Relaxed structures from a DFT study of SiO2 (P3121); α-quartz structure, in shear on (01-11) along [-12-1-3]

They can include metastable forms, forms that only their symmetry keeps from distorting, and reference structures, such as a clean host or a free molecule. Many lattices were held, and may come from another functional.

The crystal (6 O and 3 Si atoms), relaxed in r2SCAN with its shear strain held at 1.4% and its other strains free:
9
Lattice="-1.6473 -4.6242 0 3.3543 1.4335 3.3465 -3.9692 1.4335 3.3465" pbc="T T T"
O -0.629 -1.211 1.595
Si 0.9 -1.702 1.777
O -2.895 -2.372 2.332
O 1.412 -1.317 3.256
Si -1.067 1.626 3.806
O -2.148 0.447 4.004
O 0.436 1.047 3.956
Si 1.26 -0.246 4.457
O -2.964 -1.868 4.935

The crystal (6 O and 3 Si atoms), relaxed in r2SCAN with its shear strain held at 3.5% and its other strains free:
9
Lattice="-1.64 -4.6195 0 3.4275 1.4387 3.3472 -3.9097 1.4387 3.3472" pbc="T T T"
O -0.589 -1.208 1.548
Si 0.932 -1.705 1.774
O -2.829 -2.35 2.354
O 1.44 -1.304 3.25
Si -0.98 1.631 3.819
O -2.035 0.426 4.006
O 0.531 1.075 3.967
Si 1.357 -0.226 4.45
O -2.886 -1.87 4.956

The crystal (6 O and 3 Si atoms), relaxed in r2SCAN with its shear strain held at 7% and its other strains free:
9
Lattice="-1.6246 -4.616 0 3.548 1.4449 3.3474 -3.8105 1.4449 3.3474" pbc="T T T"
O -0.523 -1.213 1.459
Si 0.983 -1.711 1.766
O -2.709 -2.327 2.389
O 1.474 -1.282 3.238
Si -0.834 1.637 3.84
O -1.847 0.395 4.012
O 0.689 1.116 3.998
Si 1.515 -0.201 4.438
O -2.749 -1.875 4.986

The crystal (6 O and 3 Si atoms), relaxed in r2SCAN with its shear strain held at 10.5% and its other strains free:
9
Lattice="-1.6027 -4.613 0 3.666 1.4326 3.3434 -3.7126 1.4326 3.3434" pbc="T T T"
O -0.455 -1.22 1.36
Si 1.032 -1.721 1.748
O -2.56 -2.342 2.415
O 1.503 -1.262 3.217
Si -0.687 1.616 3.859
O -1.657 0.337 4.007
O 0.843 1.135 4.059
Si 1.676 -0.202 4.424
O -2.626 -1.901 5.002

The crystal (6 O and 3 Si atoms), relaxed in r2SCAN with its shear strain held at 14% and its other strains free:
9
Lattice="-1.5846 -4.6113 0 3.7812 1.4026 3.3325 -3.607 1.4026 3.3325" pbc="T T T"
O -0.391 -1.226 1.26
Si 1.074 -1.733 1.722
O -2.391 -2.39 2.425
O 1.533 -1.25 3.187
Si -0.537 1.571 3.87
O -1.471 0.26 3.989
O 0.994 1.124 4.134
Si 1.837 -0.231 4.404
O -2.51 -1.947 5

The crystal (6 O and 3 Si atoms), relaxed in r2SCAN with its shear strain held at 17.5% and its other strains free:
9
Lattice="-1.5768 -4.6078 0 3.8938 1.3612 3.3123 -3.4891 1.3612 3.3123" pbc="T T T"
O -0.333 -1.226 1.167
Si 1.109 -1.745 1.691
O -2.214 -2.456 2.418
O 1.57 -1.247 3.152
Si -0.382 1.509 3.868
O -1.287 0.175 3.953
O 1.143 1.088 4.208
Si 1.998 -0.277 4.376
O -2.397 -2.003 4.977

The crystal (6 O and 3 Si atoms), relaxed in r2SCAN with its shear strain held at 21% and its other strains free:
9
Lattice="-1.5838 -4.6076 0 4.0014 1.3271 3.2924 -3.3509 1.3271 3.2924" pbc="T T T"
O -0.285 -1.226 1.121
Si 1.145 -1.758 1.675
O -2.083 -2.5 2.406
O 1.642 -1.259 3.128
O -1.109 0.111 3.914
Si -0.226 1.461 3.851
O 1.294 1.052 4.231
Si 2.15 -0.318 4.348
O -2.259 -2.05 4.957

The crystal (6 O and 3 Si atoms), relaxed in r2SCAN with its shear strain held at 24.5% and its other strains free:
9
Lattice="-1.5953 -4.6101 0 4.1062 1.2961 3.2731 -3.2047 1.2961 3.2731" pbc="T T T"
O -0.239 -1.226 1.092
Si 1.181 -1.772 1.665
O -1.971 -2.537 2.392
O 1.727 -1.278 3.107
Si -0.071 1.42 3.83
O -0.931 0.054 3.875
O 1.446 1.017 4.237
Si 2.3 -0.358 4.321
O -2.111 -2.094 4.938

The crystal (6 O and 3 Si atoms), relaxed in r2SCAN with its shear strain held at 28% and its other strains free:
9
Lattice="-1.6141 -4.6204 0 4.2096 1.2702 3.258 -3.0502 1.2702 3.258" pbc="T T T"
O -0.197 -1.233 1.082
Si 1.22 -1.787 1.664
O -1.883 -2.57 2.382
O 1.826 -1.308 3.093
O -0.757 0.012 3.843
Si 0.085 1.388 3.808
O 1.599 0.981 4.228
Si 2.445 -0.4 4.3
O -1.947 -2.133 4.923

The crystal (6 O and 3 Si atoms), relaxed in r2SCAN with its shear strain held at 31.5% and its other strains free:
9
Lattice="-1.6392 -4.6394 0 4.3136 1.2422 3.2404 -2.8916 1.2422 3.2404" pbc="T T T"
O -0.159 -1.246 1.076
Si 1.258 -1.806 1.66
O -1.801 -2.613 2.371
O 1.925 -1.346 3.075
O -0.584 -0.029 3.805
Si 0.244 1.356 3.781
O 1.752 0.938 4.216
Si 2.589 -0.452 4.276
O -1.779 -2.178 4.903

The crystal (6 O and 3 Si atoms), relaxed in r2SCAN with its shear strain held at 35% and its other strains free:
9
Lattice="-1.6693 -4.6684 0 4.4175 1.2129 3.2205 -2.729 1.2129 3.2205" pbc="T T T"
O -0.123 -1.268 1.072
Si 1.296 -1.831 1.656
O -1.726 -2.665 2.357
O 2.027 -1.393 3.054
O -0.414 -0.067 3.76
Si 0.404 1.323 3.752
O 1.904 0.884 4.202
Si 2.73 -0.513 4.252
O -1.602 -2.229 4.879

The crystal (6 O and 3 Si atoms), relaxed in r2SCAN with its shear strain held at 38.5% and its other strains free:
9
Lattice="-1.7071 -4.7134 0 4.5218 1.1863 3.1973 -2.5606 1.1863 3.1973" pbc="T T T"
O -0.094 -1.303 1.069
Si 1.334 -1.86 1.65
O -1.662 -2.726 2.344
O 2.125 -1.451 3.031
O -0.246 -0.094 3.715
Si 0.569 1.297 3.718
Si 2.865 -0.583 4.224
O 2.059 0.826 4.178
O -1.412 -2.283 4.847

The crystal (6 O and 3 Si atoms), relaxed in r2SCAN with its shear strain held at 42% and its other strains free:
9
Lattice="-1.777 -4.7968 0 4.6357 1.161 3.1696 -2.3817 1.161 3.1696" pbc="T T T"
O -0.08 -1.372 1.073
Si 1.364 -1.903 1.639
O -1.623 -2.822 2.327
O 2.209 -1.535 3.008
O -0.087 -0.099 3.672
Si 0.747 1.28 3.677
O 2.218 0.744 4.142
Si 2.994 -0.682 4.192
O -1.199 -2.351 4.795

The crystal (6 O and 3 Si atoms), relaxed in r2SCAN with its shear strain held at 45.5% and its other strains free, with forces of up to 0.19 eV/Å left:
9
Lattice="-1.9229 -4.8262 0 4.6592 1.1826 3.2679 -1.9954 1.1826 3.2679" pbc="T T T"
O -0.133 -1.735 1.173
Si 1.412 -1.77 1.731
O -1.761 -3.056 2.403
O 2.306 -1.963 3.12
Si -0.91 -3.324 3.773
O 2.167 0.383 4.043
O -0.15 -1.954 4.213
Si 2.965 -1.016 4.29
O -0.198 0.946 4.667

The crystal (6 O and 3 Si atoms), relaxed in r2SCAN with its shear strain held at 44.63% and its other strains free:
9
Lattice="-1.9236 -4.9449 0 4.7475 1.1403 3.1413 -2.2138 1.1403 3.1413" pbc="T T T"
O -0.117 -1.498 1.101
Si 1.361 -1.969 1.63
O -1.652 -2.977 2.3
O 2.224 -1.674 3.009
Si 0.921 1.283 3.636
O 0.004 -0.04 3.674
O 2.356 0.627 4.059
Si 3.07 -0.828 4.158
O -0.979 -2.441 4.704

The crystal (6 O and 3 Si atoms), relaxed in r2SCAN with its shear strain held at 42.95% and its other strains free:
9
Lattice="-1.8255 -4.8471 0 4.6756 1.1543 3.1597 -2.3239 1.1543 3.1597" pbc="T T T"
O -0.091 -1.413 1.082
Si 1.364 -1.925 1.635
O -1.629 -2.875 2.317
O 2.215 -1.58 3.009
O -0.053 -0.081 3.67
Si 0.808 1.281 3.663
O 2.268 0.705 4.116
Si 3.024 -0.731 4.18
O -1.124 -2.381 4.766

The crystal (6 O and 3 Si atoms), relaxed in r2SCAN with its shear strain held at 43.75% and its other strains free:
9
Lattice="-1.8576 -4.8819 0 4.7053 1.1478 3.1517 -2.2759 1.1478 3.1517" pbc="T T T"
O -0.097 -1.442 1.089
Si 1.366 -1.941 1.633
O -1.631 -2.913 2.311
O 2.229 -1.614 3.005
O -0.022 -0.072 3.665
Si 0.855 1.279 3.651
O 2.307 0.676 4.096
Si 3.048 -0.767 4.171
O -1.064 -2.404 4.744

The crystal (6 O and 3 Si atoms), relaxed in PBEsol with its shear strain held at 1.4% and its other strains free:
9
Lattice="-1.6595 -4.657 0 3.3805 1.4422 3.3683 -3.9896 1.4422 3.3683" pbc="T T T"
O -0.634 -1.223 1.591
Si 0.904 -1.71 1.783
O -2.903 -2.4 2.35
O 1.411 -1.33 3.274
Si -1.062 1.638 3.837
O -2.158 0.46 4.033
O 0.444 1.049 3.995
Si 1.271 -0.257 4.486
O -2.967 -1.875 4.965

The crystal (6 O and 3 Si atoms), relaxed in PBEsol with its shear strain held at 3.5% and its other strains free:
9
Lattice="-1.6508 -4.6523 0 3.4543 1.4481 3.3683 -3.931 1.4481 3.3683" pbc="T T T"
O -0.593 -1.221 1.539
Si 0.936 -1.713 1.779
O -2.835 -2.376 2.373
O 1.436 -1.316 3.268
Si -0.975 1.644 3.85
O -2.044 0.439 4.034
O 0.541 1.079 4.007
Si 1.368 -0.235 4.478
O -2.89 -1.877 4.987

The crystal (6 O and 3 Si atoms), relaxed in PBEsol with its shear strain held at 7% and its other strains free:
9
Lattice="-1.6336 -4.6486 0 3.5747 1.4569 3.3663 -3.8311 1.4569 3.3663" pbc="T T T"
O -0.524 -1.227 1.443
Si 0.988 -1.719 1.77
O -2.712 -2.347 2.408
O 1.463 -1.291 3.257
Si -0.827 1.654 3.87
O -1.85 0.408 4.038
O 0.702 1.127 4.034
Si 1.528 -0.206 4.461
O -2.752 -1.88 5.017

The crystal (6 O and 3 Si atoms), relaxed in PBEsol with its shear strain held at 10.5% and its other strains free:
9
Lattice="-1.6119 -4.6468 0 3.6915 1.4478 3.3599 -3.729 1.4478 3.3599" pbc="T T T"
O -0.456 -1.237 1.342
Si 1.037 -1.729 1.751
O -2.564 -2.357 2.432
O 1.49 -1.269 3.235
Si -0.678 1.638 3.886
O -1.659 0.354 4.032
O 0.859 1.15 4.086
Si 1.688 -0.203 4.443
O -2.622 -1.904 5.033

The crystal (6 O and 3 Si atoms), relaxed in PBEsol with its shear strain held at 14% and its other strains free:
9
Lattice="-1.5936 -4.6435 0 3.8055 1.4183 3.3474 -3.6197 1.4183 3.3474" pbc="T T T"
O -0.392 -1.242 1.245
Si 1.079 -1.741 1.726
O -2.397 -2.402 2.44
O 1.522 -1.256 3.205
Si -0.527 1.593 3.894
O -1.469 0.277 4.01
O 1.012 1.141 4.156
Si 1.849 -0.229 4.421
O -2.503 -1.949 5.03

The crystal (6 O and 3 Si atoms), relaxed in PBEsol with its shear strain held at 17.5% and its other strains free:
9
Lattice="-1.586 -4.6396 0 3.9163 1.3769 3.3267 -3.4966 1.3769 3.3267" pbc="T T T"
O -0.334 -1.242 1.16
Si 1.115 -1.755 1.698
O -2.227 -2.464 2.431
O 1.566 -1.254 3.171
Si -0.372 1.532 3.888
O -1.284 0.192 3.973
O 1.163 1.106 4.22
Si 2.009 -0.274 4.391
O -2.385 -2.006 5.009

The crystal (6 O and 3 Si atoms), relaxed in PBEsol with its shear strain held at 21% and its other strains free:
9
Lattice="-1.5929 -4.6375 0 4.0232 1.3446 3.3063 -3.3557 1.3446 3.3063" pbc="T T T"
O -0.285 -1.24 1.12
Si 1.152 -1.767 1.684
O -2.102 -2.502 2.419
O 1.645 -1.265 3.146
O -1.102 0.126 3.931
Si -0.217 1.486 3.869
O 1.315 1.075 4.236
Si 2.163 -0.31 4.363
O -2.246 -2.052 4.989

The crystal (6 O and 3 Si atoms), relaxed in PBEsol with its shear strain held at 24.5% and its other strains free:
9
Lattice="-1.6045 -4.6386 0 4.1289 1.3115 3.2865 -3.2089 1.3115 3.2865" pbc="T T T"
O -0.239 -1.237 1.09
Si 1.189 -1.781 1.673
O -1.987 -2.542 2.405
O 1.732 -1.286 3.125
Si -0.06 1.441 3.847
O -0.924 0.067 3.891
O 1.467 1.037 4.245
Si 2.314 -0.352 4.335
O -2.1 -2.098 4.969

The crystal (6 O and 3 Si atoms), relaxed in PBEsol with its shear strain held at 28% and its other strains free:
9
Lattice="-1.6235 -4.6466 0 4.2332 1.2801 3.2692 -3.0538 1.2801 3.2692" pbc="T T T"
O -0.196 -1.239 1.08
Si 1.226 -1.796 1.669
O -1.893 -2.582 2.392
O 1.833 -1.317 3.107
Si 0.096 1.401 3.822
O -0.749 0.015 3.851
O 1.62 0.995 4.241
Si 2.462 -0.4 4.312
O -1.942 -2.142 4.949

The crystal (6 O and 3 Si atoms), relaxed in PBEsol with its shear strain held at 31.5% and its other strains free:
9
Lattice="-1.6464 -4.6623 0 4.3367 1.2467 3.249 -2.8944 1.2467 3.249" pbc="T T T"
O -0.156 -1.248 1.07
Si 1.264 -1.816 1.663
O -1.803 -2.63 2.376
O 1.934 -1.354 3.085
O -0.574 -0.037 3.806
Si 0.255 1.359 3.794
O 1.772 0.946 4.235
Si 2.607 -0.455 4.287
O -1.778 -2.194 4.925

The crystal (6 O and 3 Si atoms), relaxed in PBEsol with its shear strain held at 35% and its other strains free:
9
Lattice="-1.675 -4.691 0 4.4398 1.2178 3.2286 -2.7298 1.2178 3.2286" pbc="T T T"
O -0.12 -1.271 1.066
Si 1.302 -1.84 1.659
O -1.73 -2.68 2.364
O 2.038 -1.402 3.063
O -0.401 -0.074 3.762
Si 0.416 1.328 3.763
O 1.926 0.895 4.218
Si 2.748 -0.516 4.262
O -1.599 -2.243 4.901

The crystal (6 O and 3 Si atoms), relaxed in PBEsol with its shear strain held at 38.5% and its other strains free:
9
Lattice="-1.7124 -4.7348 0 4.5441 1.1888 3.204 -2.5599 1.1888 3.204" pbc="T T T"
O -0.089 -1.305 1.063
Si 1.34 -1.87 1.652
O -1.666 -2.742 2.35
O 2.138 -1.461 3.038
O -0.23 -0.106 3.713
Si 0.582 1.299 3.727
Si 2.885 -0.589 4.232
O 2.082 0.833 4.195
O -1.41 -2.3 4.867

The crystal (6 O and 3 Si atoms), relaxed in PBEsol with its shear strain held at 42% and its other strains free:
9
Lattice="-1.7675 -4.8015 0 4.6533 1.1582 3.1732 -2.3837 1.1582 3.1732" pbc="T T T"
O -0.068 -1.359 1.062
Si 1.373 -1.908 1.639
O -1.614 -2.828 2.331
O 2.231 -1.538 3.009
O -0.066 -0.127 3.659
Si 0.756 1.272 3.683
Si 3.017 -0.681 4.197
O 2.239 0.754 4.163
O -1.207 -2.368 4.817

The crystal (6 O and 3 Si atoms), relaxed in PBEsol with its shear strain held at 45.5% and its other strains free:
9
Lattice="-1.9129 -4.9557 0 4.7883 1.1267 3.1314 -2.1763 1.1267 3.1314" pbc="T T T"
O -0.091 -1.491 1.078
Si 1.384 -1.981 1.621
O -1.623 -2.994 2.299
O 2.277 -1.687 2.991
O 0.07 -0.089 3.626
Si 0.969 1.261 3.623
Si 3.13 -0.845 4.147
O 2.412 0.621 4.083
O -0.943 -2.477 4.713

The crystal (6 O and 3 Si atoms), relaxed in PBEsol with its shear strain held at 49% and its other strains free, with forces of up to 0.13 eV/Å left:
9
Lattice="-1.9751 -4.9225 0 4.7935 1.163 3.2223 -1.8266 1.163 3.2223" pbc="T T T"
O -0.101 -1.755 1.134
Si 1.453 -1.836 1.711
O -1.676 -3.137 2.373
O 2.431 -2.029 3.06
Si -0.787 -3.452 3.72
O 2.347 0.342 3.983
O 0.007 -2.087 4.171
Si 3.13 -1.078 4.225
O -0.018 0.886 4.621

The crystal (6 O and 3 Si atoms), relaxed in PBEsol with its shear strain held at 43.61% and its other strains free:
9
Lattice="-1.8294 -4.8682 0 4.7149 1.1453 3.1569 -2.2914 1.1453 3.1569" pbc="T T T"
O -0.077 -1.413 1.074
Si 1.38 -1.939 1.633
O -1.615 -2.901 2.317
O 2.256 -1.601 3.002
O -0.003 -0.112 3.644
Si 0.852 1.268 3.658
O 2.319 0.698 4.13
Si 3.071 -0.751 4.178
O -1.091 -2.413 4.776

The crystal (6 O and 3 Si atoms), relaxed in RPBE with its shear strain held at 1.4% and its other strains free:
9
Lattice="-1.7179 -4.8014 0 3.488 1.4772 3.4599 -4.0724 1.4772 3.4599" pbc="T T T"
O -0.658 -1.364 1.462
Si 0.905 -1.717 1.78
O -2.82 -2.604 2.441
O 1.262 -1.374 3.335
Si -1.015 1.701 3.992
O -2.231 0.641 4.234
O 0.427 0.989 4.278
Si 1.297 -0.352 4.608
O -2.888 -1.831 5.008

The crystal (6 O and 3 Si atoms), relaxed in RPBE with its shear strain held at 3.5% and its other strains free:
9
Lattice="-1.7171 -4.8054 0 3.5605 1.4776 3.4557 -4.0001 1.4776 3.4557" pbc="T T T"
O -0.622 -1.37 1.424
Si 0.933 -1.726 1.777
O -2.756 -2.591 2.453
O 1.294 -1.368 3.327
Si -0.921 1.701 3.996
O -2.117 0.616 4.227
O 0.531 1.005 4.277
Si 1.395 -0.344 4.596
O -2.802 -1.846 5.024

The crystal (6 O and 3 Si atoms), relaxed in RPBE with its shear strain held at 7% and its other strains free:
9
Lattice="-1.7102 -4.8108 0 3.6772 1.4747 3.4443 -3.8774 1.4747 3.4443" pbc="T T T"
O -0.56 -1.382 1.351
Si 0.98 -1.743 1.768
O -2.64 -2.573 2.47
O 1.341 -1.356 3.312
Si -0.765 1.695 3.998
O -1.92 0.565 4.208
O 0.704 1.032 4.276
Si 1.556 -0.333 4.57
O -2.659 -1.876 5.046

The crystal (6 O and 3 Si atoms), relaxed in RPBE with its shear strain held at 10.5% and its other strains free:
9
Lattice="-1.7064 -4.8158 0 3.7917 1.4621 3.4291 -3.7485 1.4621 3.4291" pbc="T T T"
O -0.501 -1.392 1.286
Si 1.024 -1.76 1.755
O -2.518 -2.577 2.477
O 1.395 -1.348 3.292
Si -0.607 1.676 3.993
O -1.725 0.506 4.181
O 0.874 1.042 4.282
Si 1.715 -0.338 4.541
O -2.518 -1.914 5.055

The crystal (6 O and 3 Si atoms), relaxed in RPBE with its shear strain held at 14% and its other strains free:
9
Lattice="-1.707 -4.8158 0 3.9036 1.4398 3.4112 -3.6121 1.4398 3.4112" pbc="T T T"
O -0.446 -1.389 1.243
Si 1.067 -1.777 1.744
O -2.4 -2.589 2.476
O 1.473 -1.347 3.27
Si -0.452 1.643 3.979
O -1.531 0.433 4.142
O 1.039 1.037 4.283
Si 1.876 -0.354 4.512
O -2.384 -1.961 5.053

The crystal (6 O and 3 Si atoms), relaxed in RPBE with its shear strain held at 17.5% and its other strains free:
9
Lattice="-1.7077 -4.8126 0 4.0128 1.4138 3.3913 -3.4712 1.4138 3.3913" pbc="T T T"
O -0.391 -1.382 1.206
Si 1.109 -1.793 1.734
O -2.285 -2.607 2.469
O 1.558 -1.35 3.247
Si -0.297 1.605 3.96
O -1.335 0.358 4.099
O 1.203 1.026 4.281
Si 2.035 -0.374 4.481
O -2.249 -2.01 5.046

The crystal (6 O and 3 Si atoms), relaxed in RPBE with its shear strain held at 21% and its other strains free:
9
Lattice="-1.7198 -4.8183 0 4.1225 1.3863 3.3727 -3.322 1.3863 3.3727" pbc="T T T"
O -0.343 -1.383 1.178
Si 1.149 -1.811 1.725
O -2.178 -2.638 2.46
O 1.646 -1.366 3.227
Si -0.137 1.568 3.939
O -1.147 0.295 4.061
O 1.365 1.002 4.279
Si 2.19 -0.407 4.453
O -2.1 -2.058 5.032

The crystal (6 O and 3 Si atoms), relaxed in RPBE with its shear strain held at 24.5% and its other strains free:
9
Lattice="-1.7438 -4.8369 0 4.2318 1.362 3.3555 -3.1628 1.362 3.3555" pbc="T T T"
O -0.302 -1.396 1.163
Si 1.187 -1.831 1.722
O -2.09 -2.674 2.451
O 1.737 -1.397 3.213
Si 0.027 1.539 3.916
O -0.963 0.252 4.031
O 1.529 0.97 4.262
Si 2.338 -0.449 4.428
O -1.93 -2.104 5.014

The crystal (6 O and 3 Si atoms), relaxed in RPBE with its shear strain held at 28% and its other strains free:
9
Lattice="-1.7772 -4.8636 0 4.3427 1.3362 3.3367 -2.9986 1.3362 3.3367" pbc="T T T"
O -0.265 -1.415 1.15
Si 1.223 -1.854 1.717
O -2.007 -2.724 2.439
O 1.825 -1.437 3.2
Si 0.195 1.51 3.89
O -0.783 0.215 3.999
O 1.693 0.929 4.245
Si 2.485 -0.502 4.402
O -1.754 -2.152 4.988

The crystal (6 O and 3 Si atoms), relaxed in RPBE with its shear strain held at 31.5% and its other strains free:
9
Lattice="-1.8243 -4.9065 0 4.4541 1.3049 3.3151 -2.8242 1.3049 3.3151" pbc="T T T"
O -0.236 -1.447 1.143
Si 1.255 -1.885 1.711
O -1.935 -2.792 2.425
O 1.914 -1.497 3.185
Si 0.369 1.478 3.86
O -0.609 0.183 3.966
O 1.856 0.867 4.22
Si 2.627 -0.576 4.375
O -1.564 -2.214 4.951

The crystal (6 O and 3 Si atoms), relaxed in RPBE with its shear strain held at 35% and its other strains free:
9
Lattice="-1.8947 -4.8605 0 4.4661 1.273 3.422 -2.4725 1.273 3.422" pbc="T T T"
O -0.261 -1.702 1.289
Si 1.316 -1.75 1.796
O -1.998 -3.031 2.478
O 2.018 -1.873 3.309
Si -1.274 -3.268 3.943
O 1.827 0.518 4.226
O -0.643 -1.849 4.478
Si 2.629 -0.894 4.509
O -0.646 1.004 4.77

The crystal (6 O and 3 Si atoms), relaxed in RPBE with its shear strain held at 34.12% and its other strains free:
9
Lattice="-1.865 -4.9403 0 4.5383 1.2818 3.2993 -2.6908 1.2818 3.2993" pbc="T T T"
O -0.217 -1.475 1.149
Si 1.281 -1.908 1.709
O -1.892 -2.844 2.413
O 1.982 -1.547 3.175
Si 0.5 1.456 3.835
O -0.48 0.165 3.947
O 1.979 0.82 4.193
Si 2.731 -0.634 4.355
O -1.414 -2.26 4.918

The crystal (6 O and 3 Si atoms), relaxed in RPBE with its shear strain held at 34.12% and its other strains free:
9
Lattice="-1.8826 -4.8496 0 4.4385 1.2773 3.4262 -2.5173 1.2773 3.4262" pbc="T T T"
O -0.269 -1.7 1.294
Si 1.306 -1.742 1.797
O -2.019 -3.024 2.479
O 1.994 -1.864 3.314
Si -1.306 -3.251 3.95
O 1.789 0.527 4.235
O -0.682 -1.829 4.48
Si 2.592 -0.883 4.517
O -0.695 1.014 4.77

The crystal (6 O and 3 Si atoms), relaxed in RPBE with its shear strain held at 33.25% and its other strains free:
9
Lattice="-1.8636 -4.9437 0 4.5123 1.2967 3.3079 -2.7285 1.2967 3.3079" pbc="T T T"
O -0.229 -1.484 1.148
Si 1.269 -1.904 1.714
O -1.922 -2.828 2.422
O 1.949 -1.541 3.188
Si 0.463 1.478 3.846
O -0.528 0.197 3.971
O 1.942 0.835 4.189
Si 2.69 -0.619 4.365
O -1.441 -2.24 4.928
